Relaxed surfaces of ON3Ti8 (Cmmm)

Miller indices refer to the conventional cell with roughly a = 7.0 Å, b = 7.0 Å, c = 6.0 Å. A slab's termination, or an adsorbate's site, needn't be the most stable one. Unless it was free, the lattice is the bulk crystal's, which may come from another functional.

A (100) slab (9 N, 3 O and 24 Ti atoms), relaxed in r2SCAN:
36
Lattice="6.0277 0 0 0 6.9812 0 0 0 24.5284" pbc="T T F"
Ti 0 0 7.488
Ti 3.014 0 7.496
O 0 3.491 8.695
N 3.014 3.491 8.704
N 1.503 0 8.786
N 4.525 0 8.786
Ti 1.525 2.093 8.785
Ti 4.503 2.093 8.785
Ti 1.525 4.889 8.785
Ti 4.503 4.889 8.785
Ti 0 0 10.187
Ti 3.014 0 10.198
Ti 0 3.491 10.852
Ti 3.014 3.491 10.853
O 0 0 12.264
N 3.014 0 12.264
Ti 1.518 1.437 12.264
Ti 4.51 1.437 12.264
N 1.506 3.491 12.264
N 4.522 3.491 12.264
Ti 1.518 5.544 12.264
Ti 4.51 5.544 12.264
Ti 0 3.491 13.676
Ti 3.014 3.491 13.676
Ti 0 0 14.341
Ti 3.014 0 14.33
N 1.503 0 15.743
N 4.525 0 15.743
Ti 1.525 2.093 15.744
Ti 4.503 2.093 15.744
Ti 1.525 4.889 15.744
Ti 4.503 4.889 15.744
O 0 3.491 15.834
N 3.014 3.491 15.824
Ti 0 0 17.04
Ti 3.014 0 17.032

A (310) slab (15 N, 5 O and 40 Ti atoms), relaxed in r2SCAN:
60
Lattice="6.0277 0 0 0 11.0392 0 0 0 25.7468" pbc="T T F"
N 1.517 7.598 7.825
Ti 3.029 3.732 8.32
Ti 6.015 3.751 8.32
Ti 1.522 9.439 8.266
N 3.035 10.765 8.33
O 6.019 10.761 8.304
Ti 4.507 9.392 8.359
Ti 3.046 6.73 8.545
Ti 6.015 6.741 8.534
Ti 1.534 1.166 8.765
Ti 4.505 1.172 8.75
N 1.506 3.147 9.484
N 4.525 3.146 9.504
Ti 1.52 5.083 10.361
Ti 4.507 5.087 10.385
Ti 0 10.482 10.503
Ti 3.013 10.48 10.505
N 3.011 6.532 10.596
O 6.027 6.533 10.6
Ti 0.005 2.602 10.816
Ti 3.012 2.614 10.832
Ti 1.518 7.976 10.924
Ti 4.505 7.974 10.874
N 1.504 9.878 11.789
N 4.523 9.885 11.794
Ti 1.518 0.772 12.582
Ti 4.51 0.779 12.584
Ti 0.005 6.16 12.679
Ti 3.011 6.153 12.662
O 0 2.206 12.873
N 3.014 2.206 12.873
Ti 3.017 9.297 13.084
Ti 6.023 9.29 13.068
Ti 1.518 3.632 13.163
Ti 4.509 3.639 13.165
N 1.504 5.566 13.953
N 4.524 5.572 13.958
Ti 4.51 7.474 14.822
Ti 3.016 1.797 14.915
Ti 6.022 1.809 14.931
Ti 1.523 7.476 14.873
O 0.001 8.917 15.147
Ti 0 4.968 15.244
Ti 3.015 4.97 15.242
N 3.017 8.919 15.151
Ti 1.521 10.364 15.362
Ti 4.508 10.368 15.386
N 1.502 1.265 16.242
N 4.522 1.265 16.263
Ti 1.523 3.24 16.997
Ti 4.494 3.245 16.982
Ti 0.013 8.709 17.213
Ti 2.982 8.72 17.202
Ti 0.013 0.66 17.427
Ti 2.998 0.679 17.427
O 0.009 4.69 17.443
N 2.993 4.685 17.417
Ti 1.52 6.058 17.388
Ti 4.506 6.012 17.481
N 4.511 7.853 17.922

A (001) slab (6 N, 2 O and 16 Ti atoms), relaxed in r2SCAN with the first 12 atoms held:
24
Lattice="4.9386 0 0 0.0042 4.9386 0 0 0 25.249" pbc="T T F"
N 0 0 10.364
Ti 1.466 1.465 10.364
Ti 3.476 3.473 10.364
Ti 3.926 1.014 11.859
N 2.471 2.469 11.871
Ti 1.017 3.925 11.859
O 0 0 13.378
Ti 1.476 1.474 13.378
Ti 3.467 3.464 13.378
Ti 3.926 1.014 14.897
N 2.471 2.469 14.884
Ti 1.017 3.925 14.897
O 0 0 7.36
Ti 1.37 1.369 7.494
Ti 3.573 3.57 7.494
N 2.471 2.469 8.789
Ti 3.929 1.01 8.866
Ti 1.013 3.928 8.866
Ti 1.456 1.455 16.376
Ti 3.486 3.483 16.376
N 0 0 16.478
Ti 3.817 1.122 17.782
Ti 1.125 3.816 17.782
N 2.471 2.469 17.858

A (101) slab (15 N, 5 O and 40 Ti atoms), relaxed in r2SCAN with the first 24 atoms held:
60
Lattice="6.9812 0 0 0 9.2279 0 0 0 25.1907" pbc="T T F"
Ti 3.491 0.893 10.56
Ti 0 5.517 10.552
Ti 1.433 2.945 10.764
Ti 5.548 2.945 10.764
N 3.491 2.953 10.773
N 0 7.567 10.773
Ti 2.058 7.575 10.782
Ti 4.924 7.575 10.782
Ti 0 0.399 10.986
Ti 3.491 5.003 10.995
O 0 3.937 11.914
N 3.491 8.551 11.914
Ti 3.491 2.872 12.834
Ti 0 7.476 12.842
Ti 2.058 0.3 13.046
Ti 4.924 0.3 13.046
N 0 0.308 13.055
Ti 1.433 4.93 13.064
N 3.491 4.921 13.055
Ti 5.548 4.93 13.064
Ti 0 2.358 13.277
Ti 3.491 6.982 13.268
O 3.491 1.292 14.196
N 0 5.906 14.196
O 0 0.017 7.588
N 3.491 4.654 7.671
N 3.491 0.94 8.349
N 0 5.581 8.34
Ti 0 3.559 8.436
Ti 3.491 8.2 8.441
Ti 1.425 0.934 8.562
Ti 5.556 0.934 8.562
Ti 2.041 5.559 8.564
Ti 4.94 5.559 8.564
Ti 3.491 3.005 8.655
Ti 0 7.633 8.668
N 0 1.943 9.628
O 3.491 6.554 9.642
Ti 0 0.23 15.135
Ti 3.491 4.826 15.138
N 0 2.277 15.336
Ti 1.442 6.889 15.346
N 3.491 6.882 15.334
Ti 5.539 6.889 15.346
Ti 2.044 2.291 15.362
Ti 4.937 2.291 15.362
Ti 0 4.365 15.56
Ti 3.491 8.964 15.565
N 3.491 3.266 16.478
O 0 7.891 16.477
Ti 0 2.237 17.37
Ti 3.491 6.853 17.361
Ti 2.034 4.246 17.511
Ti 4.947 4.246 17.511
Ti 1.485 8.884 17.5
Ti 5.496 8.884 17.5
Ti 3.491 1.699 17.725
Ti 0 6.291 17.72
N 0 4.296 17.803
N 3.491 8.898 17.813

A (010) slab (9 N, 3 O and 24 Ti atoms), relaxed in r2SCAN with the first 12 atoms held:
36
Lattice="6.0277 0 0 0 6.9872 0 0 0 23.7388" pbc="T T F"
Ti 1.519 3.494 10.841
Ti 4.509 3.494 10.841
Ti 1.519 0 11.465
Ti 4.509 0 11.465
O 0 0 12.898
N 3.014 0 12.898
Ti 0 2.086 12.898
Ti 3.014 2.073 12.898
N 1.506 3.494 12.898
N 4.521 3.494 12.898
Ti 0 4.901 12.898
Ti 3.014 4.914 12.898
Ti 1.509 0 7.515
Ti 4.519 0 7.515
Ti 1.541 3.494 8.011
Ti 4.487 3.494 8.011
O 0 3.494 9.323
N 3.014 3.494 9.348
Ti 0 1.43 9.424
Ti 3.014 1.43 9.425
Ti 0 5.558 9.424
Ti 3.014 5.557 9.425
N 1.505 0 9.463
N 4.522 0 9.463
Ti 1.528 0 14.335
Ti 4.5 0 14.335
Ti 1.492 3.494 14.986
Ti 4.535 3.494 14.986
Ti 0 1.409 16.276
Ti 3.014 1.425 16.261
N 3.014 3.494 16.288
Ti 0 5.578 16.276
Ti 3.014 5.563 16.261
O 0 3.494 16.356
N 1.499 0 16.513
N 4.529 0 16.513

A (011) slab (15 N, 5 O and 40 Ti atoms), relaxed in r2SCAN with the first 24 atoms held:
60
Lattice="6.9872 0 0 0 9.2234 0 0 0 25.1791" pbc="T T F"
N 0 3.627 10.985
N 3.494 8.239 10.986
Ti 3.494 2.55 11.931
Ti 0 7.146 11.912
O 0 0 12.126
Ti 2.086 0 12.126
Ti 4.901 0 12.126
Ti 1.421 4.612 12.126
N 3.494 4.612 12.126
Ti 5.567 4.612 12.126
Ti 0 2.078 12.339
Ti 3.494 6.673 12.321
N 3.494 0.985 13.266
N 0 5.597 13.267
Ti 3.494 4.504 14.194
Ti 0 9.132 14.212
N 0 1.97 14.407
Ti 2.073 1.97 14.407
Ti 4.914 1.97 14.407
Ti 1.408 6.581 14.407
O 3.494 6.581 14.407
Ti 5.58 6.581 14.407
Ti 0 4.031 14.602
Ti 3.494 8.659 14.62
O 0 5.241 7.337
N 3.494 0.637 7.372
Ti 0 3.186 7.476
Ti 3.494 7.837 7.455
Ti 1.461 0.661 7.666
Ti 5.526 0.661 7.666
Ti 2.04 5.267 7.683
Ti 4.948 5.267 7.683
Ti 3.494 2.674 7.802
Ti 0 7.323 7.842
N 0 1.644 8.703
N 3.494 6.257 8.693
Ti 3.494 0.547 9.625
Ti 0 5.17 9.623
Ti 1.418 2.634 9.831
O 3.494 2.65 9.849
Ti 5.569 2.634 9.831
Ti 2.068 7.242 9.828
Ti 4.919 7.242 9.828
N 0 7.265 9.855
Ti 0 0.099 10.02
Ti 3.494 4.719 10.042
N 0 7.591 15.546
N 3.494 2.971 15.553
Ti 0 1.904 16.522
Ti 3.494 6.499 16.544
Ti 2.086 3.994 16.599
Ti 4.901 3.994 16.599
Ti 1.428 8.579 16.63
Ti 5.559 8.579 16.63
Ti 0 6.005 16.725
Ti 3.494 1.347 16.764
N 3.494 8.572 16.84
O 0 3.975 16.857
N 0 0.311 17.524
N 3.494 4.865 17.57

A (201) slab (24 N, 8 O and 64 Ti atoms), relaxed in r2SCAN:
96
Lattice="7.7925 0 0 1.5381 12.4833 0 0 0 26.7905" pbc="T T F"
O 0.197 0.106 7.49
Ti 1.324 4.571 7.775
Ti 5.961 10.79 7.768
N 7.374 3.669 7.977
N 4.208 9.947 7.973
Ti 0.544 1.837 8.271
Ti 6.481 5.543 8.325
Ti 5.181 8.11 8.331
Ti 3.326 11.824 8.268
Ti 5.682 2.862 8.659
Ti 2.555 9.082 8.659
N 6.973 7.399 8.845
N 2.328 1.17 8.877
Ti 8.426 12.032 9.089
Ti 3.779 5.794 9.173
Ti 4.074 0.438 9.607
Ti 2.789 3.005 9.619
N 1.937 4.881 9.608
Ti 0.939 6.683 9.609
Ti 7.451 9.232 9.603
N 6.607 11.114 9.603
Ti 7.892 3.96 10.124
Ti 4.765 10.196 10.119
O 4.651 2.33 10.324
O 1.521 8.573 10.323
Ti 1.399 0.7 10.711
Ti 6.067 6.94 10.704
Ti 6.486 1.651 11.073
Ti 5.194 4.201 11.11
N 4.269 6.042 11.138
Ti 3.346 7.885 11.104
Ti 2.074 10.449 11.074
N 8.922 12.28 11.1
Ti 2.458 5.141 11.578
Ti 7.13 11.381 11.563
N 6.994 3.503 11.905
N 3.868 9.747 11.897
Ti 3.729 1.863 12.156
Ti 8.387 8.108 12.152
Ti 1.009 2.804 12.648
Ti 5.675 9.042 12.649
Ti 4.385 11.614 12.647
N 1.927 0.967 12.667
Ti 7.514 5.371 12.656
N 6.592 7.205 12.671
Ti 0.108 0.059 13.102
Ti 4.784 6.3 13.123
O 1.534 4.672 13.401
O 6.197 10.914 13.389
Ti 6.084 3.043 13.689
Ti 2.947 9.286 13.667
Ti 5.184 0.298 14.143
N 4.266 2.135 14.124
Ti 3.346 3.972 14.143
Ti 2.056 6.544 14.141
N 1.139 8.381 14.12
Ti 8.01 10.215 14.134
Ti 2.464 1.24 14.635
Ti 7.136 7.478 14.639
N 3.863 5.839 14.894
N 8.53 12.083 14.886
Ti 0.601 4.205 15.227
Ti 5.272 10.445 15.212
Ti 7.499 1.452 15.718
N 6.601 3.306 15.69
Ti 5.657 5.137 15.717
Ti 4.385 7.701 15.686
N 3.462 9.544 15.652
Ti 2.537 11.385 15.68
Ti 4.793 2.403 16.08
Ti 1.664 8.646 16.087
O 1.542 0.773 16.466
O 6.21 7.013 16.467
Ti 2.965 5.39 16.671
Ti 7.632 11.626 16.667
Ti 3.404 0.097 17.172
Ti 2.119 2.664 17.183
N 1.124 4.472 17.187
Ti 8.073 6.354 17.188
Ti 6.792 8.903 17.182
N 5.793 10.705 17.182
Ti 3.952 9.792 17.617
Ti 7.097 3.554 17.701
N 3.865 1.933 17.913
N 8.55 8.187 17.946
Ti 0.511 0.241 18.131
Ti 5.176 6.504 18.132
Ti 5.649 1.266 18.52
Ti 4.404 3.761 18.523
Ti 2.549 7.476 18.46
Ti 1.25 10.043 18.466
N 3.522 5.639 18.817
N 8.15 11.917 18.814
Ti 1.77 4.796 19.023
Ti 6.407 11.015 19.016
O 5.995 2.996 19.3

A (112) slab (12 N, 4 O and 32 Ti atoms), relaxed in r2SCAN:
48
Lattice="4.9386 0 0 -0.0085 11.5712 0 0 0 23.9554" pbc="T T F"
Ti 3.405 5.294 7.64
Ti 4.022 8.157 7.639
Ti 3.41 11.043 7.622
Ti 3.996 2.323 7.656
N 2.412 1.23 8.031
O 0.051 4.117 8.04
N 2.426 7.016 8.039
N 0.067 9.923 8.038
Ti 0.889 0.139 8.816
Ti 1.593 3.007 8.837
Ti 0.897 5.919 8.842
Ti 1.593 8.796 8.824
Ti 3.389 1.144 9.994
Ti 3.978 4.046 9.992
Ti 3.406 6.929 9.995
Ti 3.985 9.807 9.985
N 2.456 2.878 10.698
N 0.005 5.772 10.7
N 2.458 8.665 10.698
O 0 11.553 10.695
Ti 0.952 1.707 11.416
Ti 1.513 4.583 11.428
Ti 0.955 7.484 11.401
Ti 1.527 10.367 11.423
Ti 3.421 2.773 12.527
Ti 3.983 5.648 12.539
Ti 3.399 8.56 12.532
Ti 3.971 11.443 12.554
N 4.929 1.584 13.255
N 2.478 4.478 13.258
O 4.926 7.374 13.261
N 2.468 10.262 13.258
Ti 1.528 0.426 13.961
Ti 0.956 3.31 13.963
Ti 1.545 6.212 13.961
Ti 0.941 9.12 13.971
Ti 4.037 1.436 15.113
Ti 3.341 4.349 15.119
Ti 4.046 7.217 15.139
Ti 3.333 10.13 15.132
N 2.508 0.339 15.917
O 4.883 3.239 15.915
N 2.522 6.126 15.925
N 4.859 9.004 15.917
Ti 1.53 2.062 16.315
Ti 0.938 5.032 16.3
Ti 1.516 7.884 16.333
Ti 0.903 10.769 16.316

A (010) slab (27 N, 9 O and 72 Ti atoms), relaxed in r2SCAN:
108
Lattice="6.0277 0 0 0 20.9616 0 0 0 25.7964" pbc="T T F"
Ti 1.516 0 7.578
Ti 4.511 0 7.578
Ti 1.539 3.359 8.059
Ti 4.489 3.359 8.059
Ti 1.539 17.603 8.059
Ti 4.489 17.603 8.059
Ti 0 5.688 9.32
Ti 3.014 5.682 9.301
N 1.499 7.143 9.252
N 4.529 7.143 9.252
N 1.499 13.819 9.252
N 4.529 13.819 9.252
Ti 0 15.274 9.32
Ti 3.014 15.279 9.301
O 0 3.537 9.359
N 3.014 3.545 9.373
O 0 10.481 9.435
O 0 17.425 9.359
N 3.014 17.416 9.373
N 1.509 0 9.519
N 4.519 0 9.519
Ti 0 1.436 9.515
Ti 3.014 1.442 9.524
Ti 0 8.469 9.536
Ti 3.014 8.474 9.545
N 3.014 10.481 9.529
Ti 0 12.492 9.536
Ti 3.014 12.488 9.545
Ti 0 19.526 9.515
Ti 3.014 19.519 9.524
Ti 1.519 3.595 10.814
Ti 4.509 3.595 10.814
Ti 1.519 17.367 10.814
Ti 4.509 17.367 10.814
Ti 1.486 10.481 10.852
Ti 4.542 10.481 10.852
Ti 1.528 6.981 11.424
Ti 4.499 6.981 11.424
Ti 1.528 13.981 11.424
Ti 4.499 13.981 11.424
Ti 1.514 0 11.514
Ti 4.514 0 11.514
O 0 0 12.898
N 3.014 0 12.898
Ti 0 2.127 12.898
Ti 3.014 2.114 12.898
N 1.505 3.518 12.898
N 4.523 3.518 12.898
Ti 0 4.928 12.898
Ti 3.014 4.937 12.898
O 0 6.981 12.898
N 3.014 6.979 12.898
Ti 3.014 9.04 12.898
Ti 0 9.053 12.898
N 1.511 10.481 12.898
N 4.516 10.481 12.898
Ti 0 11.909 12.898
Ti 3.014 11.921 12.898
O 0 13.98 12.898
N 3.014 13.983 12.898
Ti 0 16.034 12.898
Ti 3.014 16.024 12.898
N 1.505 17.443 12.898
N 4.523 17.443 12.898
Ti 0 18.835 12.898
Ti 3.014 18.847 12.898
Ti 1.514 0 14.282
Ti 4.514 0 14.282
Ti 1.528 6.981 14.372
Ti 4.499 6.981 14.372
Ti 1.528 13.981 14.372
Ti 4.499 13.981 14.372
Ti 1.486 10.481 14.944
Ti 4.542 10.481 14.944
Ti 1.519 3.595 14.982
Ti 4.509 3.595 14.982
Ti 1.519 17.367 14.982
Ti 4.509 17.367 14.982
N 1.509 0 16.277
N 4.519 0 16.277
Ti 0 1.436 16.281
Ti 3.014 1.442 16.272
Ti 0 8.469 16.26
Ti 3.014 8.474 16.252
N 3.014 10.481 16.267
Ti 0 12.492 16.26
Ti 3.014 12.488 16.252
Ti 0 19.526 16.281
Ti 3.014 19.519 16.272
O 0 3.537 16.438
N 3.014 3.545 16.423
O 0 10.481 16.361
O 0 17.425 16.438
N 3.014 17.416 16.423
Ti 0 5.688 16.477
Ti 3.014 5.682 16.496
N 1.499 7.143 16.544
N 4.529 7.143 16.544
N 1.499 13.819 16.544
N 4.529 13.819 16.544
Ti 0 15.274 16.477
Ti 3.014 15.279 16.496
Ti 1.539 3.359 17.737
Ti 4.489 3.359 17.737
Ti 1.539 17.603 17.737
Ti 4.489 17.603 17.737
Ti 1.516 0 18.218
Ti 4.511 0 18.218
